Relaxed structures: Fm-3m Ag(111) on P-43m Cu3NbS4(110)

17 cells of Ag(111) on 3 of Cu3NbS4(110), with [2-31] along [1-10]; the film is strained by +3.1% and −0.4% in the plane and −0.8% along its normal. The learned potential PET-MAD placed the film on the substrate, for up to three pairs of terminations. DFT then relaxed up to 6 Å on each side of the interface, with the rest of the substrate held and the rest of the film rigid, and the same atoms of each slab alone.

The interface (Ag85Cu45Nb15S60), relaxed in r2SCAN+rVV10:
205
Lattice="0 7.7043 0 -16.3433 0 0 0 0 44.8" pbc="T T F"
S -12.168 4.192 7.221
S -6.721 4.192 7.221
S -1.273 4.192 7.221
Cu -13.378 5.982 7.66
Cu -7.93 5.982 7.66
Cu -2.482 5.982 7.66
Nb -13.607 3.847 9.043
Nb -8.159 3.847 9.043
Nb -2.711 3.847 9.043
S -14.985 2.036 9.111
S -9.537 2.036 9.111
S -4.089 2.036 9.111
Cu -16.331 3.936 9.145
Cu -10.883 3.936 9.145
Cu -5.435 3.936 9.145
S -14.944 5.806 9.217
S -9.496 5.806 9.217
S -4.048 5.806 9.217
Cu -13.678 1.929 11.013
Cu -8.23 1.929 11.013
Cu -2.782 1.929 11.013
S -12.309 3.815 10.963
S -6.861 3.815 10.963
S -1.413 3.815 10.963
S -12.284 0.001 11.08
S -6.837 0.001 11.08
S -1.389 0.001 11.08
Cu -13.577 5.737 11.069
Cu -8.129 5.737 11.069
Cu -2.681 5.737 11.069
Nb -13.619 0 12.963
Cu -10.896 0 12.963
Nb -8.172 0 12.963
Cu -5.448 0 12.963
Nb -2.724 0 12.963
Cu 0 0 12.963
S -14.954 1.887 12.963
S -9.506 1.887 12.963
S -4.059 1.887 12.963
S -14.954 5.817 12.963
S -9.506 5.817 12.963
S -4.059 5.817 12.963
S -12.285 0 14.85
S -6.837 0 14.85
S -1.389 0 14.85
Cu -13.619 1.926 14.889
Cu -8.172 1.926 14.889
Cu -2.724 1.926 14.889
S -12.285 3.852 14.927
S -6.837 3.852 14.927
S -1.389 3.852 14.927
Cu -13.619 5.778 14.889
Cu -8.172 5.778 14.889
Cu -2.724 5.778 14.889
S -14.954 1.965 16.815
S -9.506 1.965 16.815
S -4.059 1.965 16.815
Nb -13.619 3.852 16.815
Cu -10.896 3.852 16.815
Nb -8.172 3.852 16.815
Cu -5.448 3.852 16.815
Nb -2.724 3.852 16.815
Cu 0 3.852 16.815
S -14.954 5.74 16.815
S -9.506 5.74 16.815
S -4.059 5.74 16.815
Cu -13.619 1.926 18.741
Cu -8.172 1.926 18.741
Cu -2.724 1.926 18.741
S -12.285 3.852 18.702
S -6.837 3.852 18.702
S -1.389 3.852 18.702
Cu -13.619 5.778 18.741
Cu -8.172 5.778 18.741
Cu -2.724 5.778 18.741
S -12.285 0 18.78
S -6.837 0 18.78
S -1.389 0 18.78
Nb -13.619 0 20.667
Cu -10.896 0 20.667
Nb -8.172 0 20.667
Cu -5.448 0 20.667
Nb -2.724 0 20.667
Cu 0 0 20.667
S -14.954 1.887 20.667
S -9.506 1.887 20.667
S -4.059 1.887 20.667
S -14.954 5.817 20.667
S -9.506 5.817 20.667
S -4.059 5.817 20.667
S -12.336 3.799 22.54
Cu -8.112 5.729 22.546
S -6.822 7.691 22.545
S -12.285 0.001 22.553
S -1.388 0.006 22.554
Cu -13.698 1.903 22.61
Cu -8.172 1.912 22.579
Cu -2.739 1.942 22.625
S -6.829 3.809 22.582
S -1.4 3.865 22.623
Cu -13.578 5.747 22.576
Cu -2.713 5.759 22.564
Cu -10.822 3.817 24.233
Cu -5.394 3.854 24.374
Cu -16.267 3.98 24.4
S -9.489 5.728 24.391
S -4.096 5.782 24.415
S -14.991 2.035 24.519
S -9.48 1.963 24.459
Nb -13.551 3.812 24.529
Nb -8.138 3.815 24.51
S -14.8 5.792 24.535
S -3.99 2.028 24.562
Nb -2.686 3.915 24.56
S -11.996 3.944 26.237
S -6.712 4.022 26.303
S -1.234 4.4 26.299
Cu -8.457 5.894 26.346
Cu -2.942 6.123 26.29
Cu -13.485 5.835 26.37
Ag -3.51 0.588 28.07
Ag -6.44 0.209 28.211
Ag -9.303 7.552 28.194
Ag -0.625 1.149 28.273
Ag -14.098 1.586 28.253
Ag -11.19 2.066 28.269
Ag -8.326 2.505 28.255
Ag -5.396 2.839 28.307
Ag -2.614 3.331 28.294
Ag -15.98 3.839 28.346
Ag -10.216 4.879 28.284
Ag -15.057 6.635 28.296
Ag -12.195 7.108 28.277
Ag -4.5 5.684 28.35
Ag -1.572 6.221 28.427
Ag -13.215 4.343 28.494
Ag -7.372 5.29 28.525
Ag -10.837 0.436 30.594
Ag -7.949 0.879 30.593
Ag -5.061 1.281 30.577
Ag -2.205 1.755 30.59
Ag -15.647 2.216 30.607
Ag -12.751 2.656 30.638
Ag -9.874 3.152 30.575
Ag -6.981 3.552 30.65
Ag -4.126 4.017 30.607
Ag -1.253 4.472 30.636
Ag -13.716 7.669 30.644
Ag -14.746 4.967 30.668
Ag -11.801 5.411 30.652
Ag -8.969 5.885 30.67
Ag -6.028 6.312 30.683
Ag -3.166 6.756 30.66
Ag -0.262 7.221 30.652
Ag -1.834 0.114 32.946
Ag -15.293 0.567 32.946
Ag -12.409 1.02 32.946
Ag -9.525 1.473 32.946
Ag -6.641 1.927 32.946
Ag -3.756 2.38 32.946
Ag -0.872 2.833 32.946
Ag -14.332 3.286 32.946
Ag -11.447 3.739 32.946
Ag -8.563 4.192 32.946
Ag -5.679 4.646 32.946
Ag -2.795 5.099 32.946
Ag -16.254 5.552 32.946
Ag -13.37 6.005 32.946
Ag -10.486 6.458 32.946
Ag -7.602 6.912 32.946
Ag -4.718 7.365 32.946
Ag -6.282 0.279 35.26
Ag -3.398 0.732 35.26
Ag -0.513 1.185 35.26
Ag -13.973 1.638 35.26
Ag -11.088 2.091 35.26
Ag -8.204 2.545 35.26
Ag -5.32 2.998 35.26
Ag -2.436 3.451 35.26
Ag -15.895 3.904 35.26
Ag -13.011 4.357 35.26
Ag -10.127 4.81 35.26
Ag -7.243 5.264 35.26
Ag -4.359 5.717 35.26
Ag -1.475 6.17 35.26
Ag -14.934 6.623 35.26
Ag -12.05 7.076 35.26
Ag -9.166 7.53 35.26
Ag -10.733 0.44 37.591
Ag -7.849 0.894 37.591
Ag -4.965 1.347 37.591
Ag -2.081 1.8 37.591
Ag -15.54 2.253 37.591
Ag -12.656 2.706 37.591
Ag -9.772 3.16 37.591
Ag -6.888 3.613 37.591
Ag -4.003 4.066 37.591
Ag -1.119 4.519 37.591
Ag -14.578 4.972 37.591
Ag -11.694 5.426 37.591
Ag -8.81 5.879 37.591
Ag -5.926 6.332 37.591
Ag -3.042 6.785 37.591
Ag -0.158 7.238 37.591
Ag -13.617 7.691 37.591

The strained slab of Fm-3m Ag(111) alone (Ag85), relaxed in r2SCAN+rVV10:
85
Lattice="0 7.7043 0 -16.3433 0 0 0 0 22.4" pbc="T T F"
Ag -6.406 0.245 6.554
Ag -3.521 0.698 6.551
Ag -0.636 1.154 6.554
Ag -14.094 1.605 6.554
Ag -11.211 2.06 6.553
Ag -8.328 2.511 6.553
Ag -5.444 2.963 6.553
Ag -2.561 3.419 6.553
Ag -16.02 3.872 6.553
Ag -13.14 4.327 6.554
Ag -10.255 4.779 6.554
Ag -7.372 5.229 6.554
Ag -4.487 5.683 6.554
Ag -1.602 6.138 6.553
Ag -15.061 6.592 6.554
Ag -12.176 7.045 6.554
Ag -9.292 7.498 6.553
Ag -10.855 0.412 8.886
Ag -7.97 0.864 8.885
Ag -5.086 1.315 8.885
Ag -2.202 1.769 8.885
Ag -15.66 2.224 8.884
Ag -12.776 2.677 8.885
Ag -9.892 3.132 8.885
Ag -7.008 3.583 8.884
Ag -4.126 4.036 8.885
Ag -1.242 4.488 8.884
Ag -14.703 4.944 8.886
Ag -11.818 5.396 8.885
Ag -8.935 5.851 8.885
Ag -6.051 6.301 8.885
Ag -3.166 6.754 8.885
Ag -0.282 7.209 8.885
Ag -13.74 7.662 8.885
Ag -1.842 0.123 11.204
Ag -15.301 0.576 11.204
Ag -12.417 1.029 11.204
Ag -9.533 1.482 11.204
Ag -6.649 1.936 11.204
Ag -3.765 2.389 11.204
Ag -0.881 2.842 11.204
Ag -14.34 3.295 11.204
Ag -11.456 3.748 11.204
Ag -8.572 4.201 11.204
Ag -5.688 4.655 11.204
Ag -2.803 5.108 11.204
Ag -16.263 5.561 11.204
Ag -13.379 6.014 11.204
Ag -10.494 6.468 11.204
Ag -7.61 6.921 11.204
Ag -4.726 7.374 11.204
Ag -6.29 0.287 13.518
Ag -3.406 0.741 13.518
Ag -0.522 1.194 13.518
Ag -13.981 1.647 13.518
Ag -11.097 2.1 13.518
Ag -8.213 2.553 13.518
Ag -5.329 3.007 13.518
Ag -2.445 3.46 13.518
Ag -15.904 3.913 13.518
Ag -13.02 4.366 13.518
Ag -10.135 4.819 13.518
Ag -7.251 5.273 13.518
Ag -4.367 5.726 13.518
Ag -1.483 6.179 13.518
Ag -14.942 6.632 13.518
Ag -12.058 7.085 13.518
Ag -9.174 7.539 13.518
Ag -10.741 0.449 15.849
Ag -7.857 0.903 15.849
Ag -4.973 1.356 15.849
Ag -2.089 1.809 15.849
Ag -15.548 2.262 15.849
Ag -12.664 2.715 15.849
Ag -9.78 3.169 15.849
Ag -6.896 3.622 15.849
Ag -4.012 4.075 15.849
Ag -1.127 4.528 15.849
Ag -14.587 4.981 15.849
Ag -11.703 5.435 15.849
Ag -8.819 5.888 15.849
Ag -5.934 6.341 15.849
Ag -3.05 6.794 15.849
Ag -0.166 7.247 15.849
Ag -13.625 7.7 15.849
